Relaxed surfaces of MgB2C2 (Cmce)

Miller indices refer to the conventional cell with roughly a = 10.9 Å, b = 9.5 Å, c = 7.4 Å. A slab's termination, or an adsorbate's site, needn't be the most stable one. Unless it was free, the lattice is the bulk crystal's, which may come from another functional.

A (001) slab (32 B, 32 C and 16 Mg atoms), relaxed in PBEsol with the first 36 atoms held:
80
Lattice="7.1996 0 0 -1.025 7.1263 0 0 0 29.1819" pbc="T T F"
C 3.033 1.431 12.51
B 2.542 2.934 12.508
C 0.985 3.206 12.51
C 3.578 4.129 12.556
B 2.033 0.225 12.667
B 4.562 1.11 12.704
B -0.067 2.045 12.667
C 5.596 2.304 12.704
B 5.121 3.788 12.74
B 0.45 4.673 12.704
B 3.02 5.608 12.74
C 1.483 5.867 12.704
C 0.49 0.566 12.851
C 6.12 4.994 12.897
B 5.629 6.497 12.9
C 4.072 6.769 12.897
Mg 1.725 1.991 14.472
Mg 5.95 1.083 14.551
Mg 4.45 5.135 14.63
Mg 0.225 6.043 14.551
C 2.103 0.357 16.206
B 0.545 0.63 16.203
C 0.054 2.132 16.206
C 5.684 6.56 16.252
C 4.691 1.26 16.399
B 3.155 1.519 16.363
B 5.725 2.453 16.399
B 1.054 3.339 16.363
C 0.579 4.823 16.399
B 6.242 5.082 16.435
B 1.613 6.016 16.399
B 4.141 6.902 16.435
C 2.597 2.997 16.547
C 5.19 3.92 16.593
B 3.633 4.193 16.595
C 3.142 5.695 16.593
Mg 6.103 1.008 7.257
Mg 0.129 6.185 7.257
C 2.108 0.362 8.855
B 0.565 0.652 8.853
C 4.675 1.266 8.889
B 3.129 1.549 8.891
C 0.058 2.138 8.855
B 1.088 3.318 8.891
C 0.588 4.808 8.889
C 5.691 6.568 8.882
B 5.734 2.471 8.993
B 6.232 5.069 9.005
B 1.63 6.027 8.993
B 4.13 6.89 9.005
C 2.614 3.016 9.182
C 5.199 3.921 9.236
B 3.657 4.221 9.156
C 3.141 5.704 9.236
Mg 1.389 1.603 10.765
Mg 4.328 2.485 10.819
Mg 1.844 4.637 10.819
Mg 4.81 5.551 10.911
Mg 1.364 1.574 18.183
Mg 4.349 2.472 18.266
Mg 1.828 4.657 18.266
Mg 4.834 5.58 18.325
C 3.619 4.177 19.93
C 3.091 1.478 20.008
B 2.591 2.991 19.968
C 1.023 3.27 20.008
B 2.075 0.252 20.069
B -0.046 2.09 20.069
C 5.641 2.353 20.084
B 5.186 3.831 20.081
B 3.053 5.679 20.081
C 1.526 5.918 20.084
C 0.531 0.613 20.156
B 4.644 1.175 20.193
B 0.501 4.764 20.193
C 6.168 5.053 20.255
B 5.694 6.571 20.275
C 4.124 6.825 20.255
Mg 1.603 1.85 21.659
Mg 4.523 5.22 21.745

A (001) slab (32 B, 32 C and 16 Mg atoms), relaxed in PBEsol:
80
Lattice="7.1996 0 0 -1.025 7.1263 0 0 0 29.261" pbc="T T F"
Mg 6.048 0.813 7.342
Mg 1.636 1.867 7.321
C -0.002 2.101 8.9
C 2.048 0.33 8.965
B 0.498 0.561 8.978
C 4.635 1.23 8.997
B 3.096 1.486 9.041
B 5.659 2.436 9.007
B 0.994 3.328 9.033
C 0.509 4.797 9.046
B 1.532 5.975 9.015
C 5.625 6.54 9.043
B 6.181 5.06 9.059
B 4.073 6.846 9.125
C 2.552 2.986 9.178
C 5.138 3.896 9.237
B 3.594 4.192 9.176
C 3.063 5.669 9.26
Mg 1.359 1.569 10.869
Mg 4.333 2.494 10.898
Mg 1.807 4.665 10.9
Mg 4.804 5.533 10.974
C 3.035 1.43 12.582
B 2.545 2.934 12.584
C 0.988 3.205 12.598
C 3.579 4.127 12.641
B -0.064 2.043 12.747
B 2.036 0.223 12.753
B 4.566 1.108 12.762
C 5.597 2.301 12.765
B 5.122 3.787 12.809
B 0.453 4.673 12.789
B 3.023 5.605 12.813
C 1.486 5.864 12.792
C 0.493 0.565 12.94
C 6.122 4.992 12.973
B 5.63 6.493 12.968
C 4.075 6.766 12.959
Mg 5.951 1.077 14.623
Mg 1.726 1.998 14.558
Mg 0.223 6.05 14.638
Mg 4.449 5.128 14.703
C 2.1 0.36 16.302
B 0.544 0.633 16.293
C 0.052 2.134 16.288
C 5.682 6.561 16.321
B 3.152 1.522 16.448
C 4.689 1.262 16.469
B 5.722 2.453 16.472
B 1.053 3.339 16.452
C 0.577 4.825 16.496
B 6.238 5.083 16.514
B 1.609 6.018 16.499
B 4.138 6.903 16.508
C 2.595 3 16.62
C 5.187 3.921 16.663
B 3.63 4.192 16.676
C 3.139 5.696 16.678
Mg 1.371 1.593 18.287
Mg 4.368 2.461 18.361
Mg 1.841 4.633 18.363
Mg 4.816 5.557 18.392
C 3.112 1.457 20.001
C 1.036 3.23 20.024
B 2.101 0.28 20.136
B 2.581 2.934 20.085
C 3.622 4.14 20.083
C 0.55 0.586 20.218
B 4.643 1.152 20.246
B -0.006 2.066 20.202
C 5.666 2.329 20.215
B 5.18 3.798 20.228
B 3.078 5.641 20.22
B 0.516 4.69 20.254
C 1.539 5.896 20.264
B 5.677 6.565 20.283
C 4.126 6.796 20.296
C 6.176 5.026 20.361
Mg 4.539 5.259 21.94
Mg 0.127 6.314 21.919

A (112) slab (64 B, 64 C and 32 Mg atoms), relaxed in PBEsol:
160
Lattice="7.1996 0 0 2.0501 16.0552 0 0 0 27.4577" pbc="T T F"
B 1.827 1.872 7.374
B 1.843 9.753 7.475
C 3.06 10.457 7.497
C 3.059 1.158 7.595
B 4.471 0.971 7.709
C 0.518 2.264 7.785
B 4.128 9.392 8.016
B 7.239 0.7 8.058
Mg 5.427 5.276 8.055
C 8.169 8.771 8.139
C 5.63 9.779 8.106
C 5.724 0.448 8.155
Mg 4.451 11.827 8.182
B 6.641 8.584 8.308
Mg 1.104 4.222 8.38
B 4.622 15.824 8.359
C 3.1 15.696 8.548
B 2.043 7.679 8.65
C 3.563 8.073 8.768
Mg 7.181 10.98 8.927
B 7.207 15.186 8.886
C 6.141 7.218 9.001
C 5.679 14.908 9.018
Mg 5.987 2.37 9.24
C 1.553 6.299 9.229
B 4.584 6.987 9.219
B 2.569 14.397 9.202
B 7.212 6.12 9.411
C 8.239 14.221 9.564
Mg 2.49 9.906 9.669
B 5.129 13.635 9.713
Mg 1.718 1.489 9.764
B 2.581 5.243 9.831
C 3.591 13.317 9.766
C 4.11 5.607 9.863
C 6.666 4.728 10.029
Mg 5.254 9.095 10.128
B 7.712 12.912 10.211
B 5.114 4.467 10.306
C 6.159 12.618 10.374
C 2.055 3.899 10.455
B 3.095 12.043 10.505
B 0.503 3.655 10.599
C 1.53 11.795 10.752
C 4.65 3.138 10.96
Mg 2.823 7.261 10.951
B 5.613 11.265 10.981
B 3.111 2.933 11.105
C 4.086 10.93 11.056
Mg 6.516 14.961 11.15
C 7.215 2.341 11.307
Mg 5.855 6.47 11.448
B 8.189 10.429 11.398
B 5.689 2.102 11.547
C 6.658 10.202 11.526
Mg 2.315 14.161 11.471
B 3.596 9.591 11.754
C 2.044 9.355 11.874
B 1.013 1.341 11.999
C 2.563 1.716 11.981
C 4.638 8.517 12.272
B 6.189 8.901 12.266
C 5.155 0.882 12.381
B 3.603 0.644 12.518
Mg 6.99 12.231 12.528
C 0.548 0.014 12.663
B 1.51 8.115 12.667
Mg 1.364 3.683 12.78
B 8.261 15.837 12.771
Mg 2.752 11.393 12.927
C 7.177 7.897 12.952
B 4.073 7.27 13.078
Mg 4.324 2.898 13.214
C 2.536 7.035 13.177
B 3.632 15.008 13.195
C 5.163 15.371 13.204
C 7.704 14.438 13.278
B 6.679 6.565 13.65
B 6.161 14.227 13.606
C 3.099 13.624 13.707
C 5.125 6.314 13.751
B 8.745 13.373 13.808
B 2.064 5.711 13.852
Mg 1.85 0.984 14.244
C 7.72 5.499 14.18
C 3.062 4.566 14.253
B 4.592 4.93 14.262
C 5.689 12.903 14.281
B 4.152 12.668 14.379
Mg 5.473 8.545 14.531
C 8.247 12.041 14.506
Mg 4.81 0.199 14.677
B 7.163 4.1 14.687
C 5.627 3.869 14.795
B 6.714 11.823 14.791
B 2.572 3.238 14.94
Mg 1.235 7.706 14.929
C 1.02 3 15.077
B 2.035 11.037 15.192
C 3.587 11.42 15.186
C 3.612 2.167 15.477
B 5.162 2.542 15.458
C 6.181 10.582 15.583
B 4.629 10.346 15.704
B 0.486 1.78 15.911
C 1.567 9.735 15.932
Mg 5.91 5.777 15.987
Mg 2.37 13.468 16.01
B 7.235 9.508 16.06
C 6.159 1.542 16.151
Mg 1.708 4.977 16.308
B 3.064 0.949 16.353
C 4.139 9.008 16.402
C 1.525 0.744 16.498
B 2.611 8.673 16.477
Mg 5.402 12.677 16.507
C 6.694 8.143 16.706
B 5.672 0.227 16.858
B 5.13 7.895 16.953
C 6.17 16.038 17.002
C 2.066 7.32 17.084
B 7.712 7.025 17.247
B 3.111 15.471 17.151
Mg 2.97 10.843 17.329
C 8.758 15.21 17.428
C 4.115 14.33 17.594
B 5.643 14.695 17.627
Mg 4.457 2.394 17.694
B 3.096 6.302 17.744
C 4.634 6.621 17.692
Mg 5.734 10.032 17.788
C 7.185 5.717 17.894
B 8.212 13.818 18.047
Mg 7.387 1.513 18.217
B 3.64 12.951 18.238
C 6.672 13.638 18.229
B 5.656 5.541 18.255
C 2.546 5.03 18.44
Mg 8.243 8.958 18.53
C 2.083 12.719 18.457
B 1.018 4.752 18.572
C 4.661 11.864 18.69
B 6.182 12.259 18.808
C 5.124 4.241 18.91
B 3.603 4.114 19.099
Mg 7.121 15.716 19.078
B 1.583 11.354 19.15
C 0.45 3.435 19.303
Mg 3.773 8.11 19.275
C 7.255 11.167 19.318
B 6.136 3.182 19.399
C 2.595 10.158 19.352
B 4.096 10.545 19.442
Mg 2.798 14.661 19.403
C 5.656 1.618 19.672
B 1.704 2.912 19.749
C 3.116 2.725 19.863
C 5.164 9.48 19.96
B 6.382 10.185 19.983
B 4.348 2.011 20.083
